Relaxed structures: P63/mmc Dy(0001) on Fm-3m CoSi2(111)

13 cells of Dy(0001) on 12 of CoSi2(111), with [7-5-20] along [1-21]; the film is strained by −0.4% and −0.4% in the plane and +0.4% along its normal. The learned potential PET-MAD placed the film on the substrate, for up to three pairs of terminations. DFT then relaxed up to 6 Å on each side of the interface, with the rest of the substrate held and the rest of the film rigid, and the same atoms of each slab alone.

The interface (Co48Dy65Si96), relaxed in r2SCAN+rVV10:
209
Lattice="0 13.0017 0 -11.2598 -6.5009 0 0 0 38.4" pbc="T T F"
Si -7.512 -4.333 7.259
Si -9.389 -1.082 7.259
Si -5.635 -1.083 7.259
Si -1.882 -1.083 7.259
Si -7.512 2.168 7.259
Si -3.759 2.168 7.259
Si -0.005 2.168 7.259
Si -9.389 5.418 7.259
Si -5.635 5.418 7.259
Si -1.882 5.418 7.259
Si -3.759 8.669 7.259
Si -0.005 8.669 7.259
Co -9.387 -3.252 7.876
Co -5.634 -3.252 7.876
Co -7.511 -0.002 7.876
Co -3.757 -0.002 7.876
Co -0.004 -0.002 7.876
Co -9.387 3.248 7.876
Co -5.634 3.248 7.876
Co -1.881 3.248 7.876
Co -7.511 6.499 7.876
Co -3.757 6.499 7.876
Co -0.004 6.499 7.876
Co -1.881 9.749 7.876
Si -9.387 -5.418 8.653
Si -7.51 -2.167 8.653
Si -3.757 -2.167 8.653
Si -9.387 1.083 8.653
Si -5.634 1.083 8.653
Si -1.88 1.083 8.653
Si -7.51 4.333 8.653
Si -3.757 4.333 8.653
Si -0.004 4.333 8.653
Si -5.634 7.584 8.653
Si -1.88 7.584 8.653
Si -0.004 10.834 8.653
Si -9.386 -3.249 10.177
Si -5.633 -3.249 10.177
Si -7.509 0.001 10.177
Si -3.756 0.002 10.177
Si -0.003 0.002 10.177
Si -9.386 3.252 10.177
Si -5.633 3.252 10.177
Si -1.879 3.252 10.177
Si -7.509 6.502 10.177
Si -3.756 6.502 10.177
Si -0.003 6.502 10.177
Si -1.879 9.753 10.177
Co -9.39 -5.417 10.949
Co -7.513 -2.167 10.949
Co -3.76 -2.167 10.949
Co -9.39 1.084 10.949
Co -5.636 1.084 10.949
Co -1.883 1.084 10.949
Co -7.513 4.334 10.949
Co -3.76 4.334 10.949
Co -0.007 4.334 10.949
Co -5.636 7.585 10.949
Co -1.883 7.585 10.949
Co -0.007 10.835 10.949
Si -7.51 -4.333 11.716
Si -9.387 -1.083 11.716
Si -5.633 -1.083 11.716
Si -1.88 -1.083 11.716
Si -7.51 2.168 11.716
Si -3.757 2.168 11.716
Si -0.004 2.168 11.716
Si -9.387 5.418 11.716
Si -5.633 5.418 11.716
Si -1.88 5.418 11.716
Si -3.757 8.669 11.716
Si -0.004 8.669 11.716
Si -9.407 -5.393 13.247
Si -7.541 -2.164 13.248
Si -0.012 4.34 13.247
Si -3.783 -2.159 13.251
Si -9.403 1.085 13.255
Si -5.656 1.088 13.252
Si -1.892 1.099 13.254
Si -3.768 4.343 13.252
Si -7.531 4.35 13.252
Si -5.659 7.596 13.253
Si -1.893 7.589 13.251
Si -0.02 10.853 13.251
Co -7.538 -4.321 14.024
Co -9.405 -1.081 14.027
Co -5.672 -1.085 14.004
Co -1.904 -1.07 14.003
Co -7.531 2.177 14.01
Co -3.775 2.177 14.01
Co -0.017 2.184 14.027
Co -5.654 5.43 14.01
Co -1.882 5.42 14.007
Co -9.409 5.45 14.004
Co -3.778 8.676 14.004
Co -0.02 8.68 14.005
Si -9.406 -3.24 14.816
Si -5.657 -3.249 14.789
Si -7.535 0.01 14.795
Si -3.798 0 14.757
Si -0.031 0.018 14.79
Si -9.407 3.285 14.757
Si -5.654 3.262 14.774
Si -1.896 3.258 14.794
Si -7.529 6.517 14.793
Si -3.758 6.501 14.757
Si -0.013 6.513 14.791
Si -1.9 9.762 14.764
Si -7.542 -4.322 16.287
Si -9.401 -1.09 16.291
Si -5.697 -1.11 16.27
Si -1.91 -1.091 16.257
Si -7.516 2.191 16.265
Si -3.792 2.176 16.266
Si -0.011 2.186 16.29
Si -5.641 5.409 16.265
Si -1.843 5.403 16.273
Si -9.411 5.483 16.27
Si -3.754 8.673 16.257
Si -0.027 8.695 16.259
Co -11.246 0.011 17.124
Co -7.546 -0.004 17.131
Co -3.83 -0.033 17.055
Co -0.04 0.034 17.122
Co -1.875 3.247 17.131
Co -9.41 3.328 17.056
Co -5.649 3.258 17.104
Co -7.527 6.532 17.129
Co -3.71 6.482 17.056
Co -5.664 9.73 17.121
Co -1.897 9.759 17.088
Co -9.403 -3.244 17.176
Si -2.003 1.037 17.58
Si -9.395 1.211 17.58
Si -5.55 7.528 17.579
Si -5.666 1.072 17.669
Si -3.746 4.335 17.668
Si -7.532 4.367 17.667
Si -1.86 7.593 17.665
Si -3.79 10.812 17.664
Si -0.037 10.872 17.665
Si -9.423 -5.378 17.778
Si -11.238 -2.161 17.786
Si -7.548 -2.192 17.78
Dy -5.624 -1.134 19.54
Dy -1.971 -1.098 19.503
Dy -9.339 -0.619 19.465
Dy -0.439 1.99 19.462
Dy -7.496 2.225 19.501
Dy -3.822 2.167 19.502
Dy -11.251 2.25 19.507
Dy -9.451 5.427 19.541
Dy -5.616 5.38 19.499
Dy -1.861 5.47 19.538
Dy -7.163 8.392 19.46
Dy -3.718 8.62 19.505
Dy -9.404 -3.24 20.368
Dy -6.654 -0.103 22.61
Dy -3.02 0.678 22.597
Dy -9.146 2.297 22.597
Dy -5.613 3.258 22.609
Dy -2.151 4.026 22.6
Dy -8.013 5.84 22.604
Dy -4.677 6.773 22.594
Dy -1.407 7.712 22.587
Dy -3.858 10.368 22.592
Dy -0.337 11.158 22.584
Dy -10.785 -4.919 22.784
Dy -7.215 -3.647 22.774
Dy -10.083 -1.177 22.792
Dy -9.359 -3.259 25.426
Dy -5.894 -2.259 25.426
Dy -2.43 -1.259 25.426
Dy -8.493 0.242 25.426
Dy -5.028 1.242 25.426
Dy -1.564 2.242 25.426
Dy -11.091 2.742 25.426
Dy -7.627 3.742 25.426
Dy -4.162 4.742 25.426
Dy -0.697 5.742 25.426
Dy -10.225 6.242 25.426
Dy -6.76 7.242 25.426
Dy -3.296 8.243 25.426
Dy -10.803 -4.761 28.294
Dy -7.338 -3.761 28.294
Dy -9.936 -1.261 28.294
Dy -6.472 -0.261 28.294
Dy -3.007 0.739 28.294
Dy -9.07 2.24 28.294
Dy -5.606 3.24 28.294
Dy -2.141 4.24 28.294
Dy -8.204 5.74 28.294
Dy -4.74 6.74 28.294
Dy -1.275 7.74 28.294
Dy -3.873 10.241 28.294
Dy -0.409 11.241 28.294
Dy -9.349 -3.266 31.047
Dy -5.885 -2.266 31.047
Dy -2.42 -1.266 31.047
Dy -8.483 0.235 31.047
Dy -5.019 1.235 31.047
Dy -1.554 2.235 31.047
Dy -11.082 2.735 31.047
Dy -7.617 3.735 31.047
Dy -4.152 4.735 31.047
Dy -0.688 5.735 31.047
Dy -10.215 6.235 31.047
Dy -6.751 7.236 31.047
Dy -3.286 8.236 31.047

The strained slab of P63/mmc Dy(0001) alone (Dy65), relaxed in r2SCAN+rVV10:
65
Lattice="0 13.0017 0 -11.2598 -6.5009 0 0 0 25.6" pbc="T T F"
Dy -9.371 -3.264 7.256
Dy -5.906 -2.265 7.255
Dy -2.441 -1.264 7.256
Dy -8.504 0.236 7.256
Dy -5.04 1.236 7.257
Dy -1.575 2.236 7.255
Dy -11.103 2.736 7.255
Dy -7.638 3.737 7.255
Dy -4.174 4.736 7.255
Dy -0.709 5.737 7.256
Dy -10.237 6.237 7.256
Dy -6.772 7.237 7.255
Dy -3.307 8.237 7.255
Dy -10.809 -4.76 9.985
Dy -7.345 -3.76 9.985
Dy -9.943 -1.259 9.985
Dy -6.478 -0.259 9.985
Dy -3.014 0.741 9.985
Dy -9.077 2.241 9.985
Dy -5.612 3.241 9.985
Dy -2.148 4.241 9.985
Dy -8.211 5.742 9.985
Dy -4.746 6.742 9.985
Dy -1.282 7.742 9.985
Dy -3.88 10.242 9.985
Dy -0.415 11.242 9.985
Dy -9.371 -3.254 12.807
Dy -5.907 -2.254 12.807
Dy -2.442 -1.254 12.807
Dy -8.505 0.246 12.807
Dy -5.04 1.246 12.807
Dy -1.576 2.246 12.807
Dy -11.103 2.746 12.807
Dy -7.639 3.746 12.807
Dy -4.174 4.747 12.807
Dy -0.71 5.747 12.807
Dy -10.237 6.247 12.807
Dy -6.773 7.247 12.807
Dy -3.308 8.247 12.807
Dy -10.815 -4.757 15.675
Dy -7.35 -3.757 15.675
Dy -9.949 -1.256 15.675
Dy -6.484 -0.256 15.675
Dy -3.02 0.744 15.675
Dy -9.083 2.244 15.675
Dy -5.618 3.244 15.675
Dy -2.154 4.244 15.675
Dy -8.216 5.745 15.675
Dy -4.752 6.745 15.675
Dy -1.287 7.745 15.675
Dy -3.886 10.245 15.675
Dy -0.421 11.245 15.675
Dy -9.362 -3.261 18.427
Dy -5.897 -2.261 18.427
Dy -2.433 -1.261 18.427
Dy -8.495 0.239 18.427
Dy -5.031 1.239 18.427
Dy -1.566 2.239 18.427
Dy -11.094 2.739 18.427
Dy -7.629 3.74 18.427
Dy -4.165 4.74 18.427
Dy -0.7 5.74 18.427
Dy -10.228 6.24 18.427
Dy -6.763 7.24 18.427
Dy -3.299 8.24 18.427
